Relaxed point defects in InN3Li6 (Pnma)

Each is one defect in a periodic cell, named by the atoms that it adds and removes. Nearby atoms may have rearranged, and its site needn't be the most stable one. Unless it was free, the lattice is the bulk crystal's, which may come from another functional.

One In vacancy (In15Li96N48, net moment 2.4 μB), relaxed in r2SCAN:
159
Lattice="7.3062 -6.99 0 7.3062 6.99 0 14.6125 0 15.1178" pbc="T T T"
Li 13.509 -1.073 0.046
Li 6.2 2.846 0.037
Li 2.956 -0.897 0.224
Li 5.816 -4.293 0.328
Li 10.325 2.642 0.284
Li 5.737 -0.942 0.39
Li 10.495 -0.906 0.355
Li 3.27 2.649 0.391
Li 8.048 -4.412 0.78
Li 8.019 -0.959 0.768
Li 8.121 2.096 0.828
Li 8.188 6.815 0.767
N 6.462 0.829 1.231
N 13.806 0.938 1.237
N 6.514 -2.603 1.297
N 10.055 -2.625 1.289
N 2.664 0.898 1.252
N 9.992 0.871 1.278
N 6.52 4.357 1.31
N 10.031 4.365 1.289
In 11.95 -2.62 2.44
In 4.571 0.876 2.428
In 11.91 0.875 2.426
Li 8.251 4.368 2.44
In 11.893 4.366 2.438
Li 8.275 -2.626 2.489
Li 9.869 6.093 2.544
Li 9.905 -4.323 2.586
Li 9.923 -0.913 2.587
Li 13.934 -0.876 2.566
Li 8.316 0.785 2.602
Li 15.6 0.951 2.638
Li 6.588 2.608 2.607
Li 9.887 2.633 2.57
Li 6.569 -0.889 2.707
Li 13.885 2.647 2.685
N 8.277 -4.369 3.824
N 11.905 -4.381 3.787
N 4.617 -0.869 3.787
N 8.28 -0.875 3.813
N 11.901 -0.861 3.782
N 15.576 -0.852 3.81
N 8.268 2.596 3.802
N 11.922 2.617 3.791
Li 17.519 -0.869 4.843
Li 10.214 2.605 4.847
Li 10.214 -4.384 4.86
Li 10.214 -0.854 4.867
Li 13.544 -0.878 4.943
Li 13.541 -4.367 4.962
Li 6.221 -0.882 5.017
Li 13.54 2.625 5.001
Li 11.933 -6.115 5.107
Li 11.915 -2.625 5.117
In 15.55 -2.622 5.137
Li 11.935 0.866 5.11
Li 11.915 4.368 5.12
In 8.253 -2.619 5.157
In 8.236 0.868 5.182
In 15.549 0.87 5.196
N 13.68 -6.126 6.329
N 13.687 -2.627 6.308
N 17.436 -2.625 6.343
N 13.683 0.876 6.331
N 13.693 4.366 6.319
N 10.137 -2.629 6.36
N 10.134 0.871 6.35
N 17.446 0.875 6.361
Li 11.492 -4.38 6.813
Li 11.482 -0.89 6.825
Li 18.765 -0.845 6.825
Li 11.476 2.607 6.812
Li 13.968 -4.37 7.245
Li 16.641 -4.365 7.183
Li 9.376 -0.891 7.238
Li 13.98 -0.884 7.236
Li 16.659 -0.873 7.228
Li 16.647 2.617 7.185
Li 13.969 2.623 7.254
Li 13.973 6.108 7.262
Li 15.246 -6.125 7.895
Li 15.236 0.871 7.915
Li 15.253 4.366 7.89
Li 12.592 -2.618 7.971
Li 15.258 -2.629 7.951
Li 12.595 0.864 7.98
Li 19.895 0.863 7.986
Li 12.583 4.369 7.958
Li 17.77 -2.645 8.338
Li 10.471 0.911 8.339
Li 17.763 0.939 8.375
Li 17.774 4.276 8.38
N 15.549 -4.391 8.827
N 11.799 -0.872 8.803
N 15.52 -0.873 8.841
N 19.1 -0.888 8.801
N 11.8 2.62 8.803
N 15.546 2.619 8.821
N 19.13 2.617 8.804
N 15.518 6.112 8.826
Li 17.281 -4.36 10.041
In 13.664 -0.875 10.031
Li 17.334 -0.887 10.021
In 20.972 -0.879 10.021
In 13.7 2.618 10.008
In 21.007 2.61 10.017
Li 17.34 6.108 9.997
Li 15.722 0.823 10.12
Li 23.022 0.849 10.102
Li 15.713 4.396 10.113
Li 17.263 2.614 10.197
Li 19.027 -2.655 10.307
Li 15.665 -2.599 10.284
Li 11.707 0.904 10.326
Li 19.011 0.893 10.339
Li 19.025 4.32 10.336
N 24.6 0.873 11.348
N 17.316 4.328 11.329
N 17.336 -2.634 11.368
N 20.946 -2.632 11.351
N 13.638 0.889 11.359
N 17.305 0.899 11.376
N 20.936 0.863 11.36
N 20.985 4.356 11.364
Li 15.425 1.121 12.344
Li 22.737 -2.803 12.38
Li 22.673 0.818 12.379
Li 17.494 2.648 12.509
Li 19.326 -6.123 12.623
Li 19.314 -2.59 12.596
In 24.674 -0.946 12.63
Li 19.23 0.934 12.605
Li 19.375 4.305 12.63
In 17.289 -4.357 12.709
Li 20.874 -4.323 12.688
Li 15.195 -2.633 12.744
In 17.274 -0.863 12.669
Li 20.94 -0.904 12.677
Li 13.684 -0.841 12.705
Li 20.964 2.569 12.693
N 19.151 -4.377 13.894
N 22.675 -4.316 13.879
N 19.16 -0.876 13.884
N 22.804 -0.923 13.879
N 26.498 -0.871 13.867
N 22.748 2.449 13.948
N 19.175 2.608 13.893
N 15.476 -0.716 13.959
Li 21.601 -6.016 14.337
Li 21.614 -2.58 14.409
Li 21.576 0.718 14.391
Li 16.61 1.137 14.381
Li 23.792 -2.711 14.587
Li 23.795 0.734 14.558
Li 18.829 -2.621 14.798
Li 26.433 0.844 14.885
Li 19.111 0.874 14.874
Li 19.15 4.383 14.858
Li 22.92 4.403 15.101
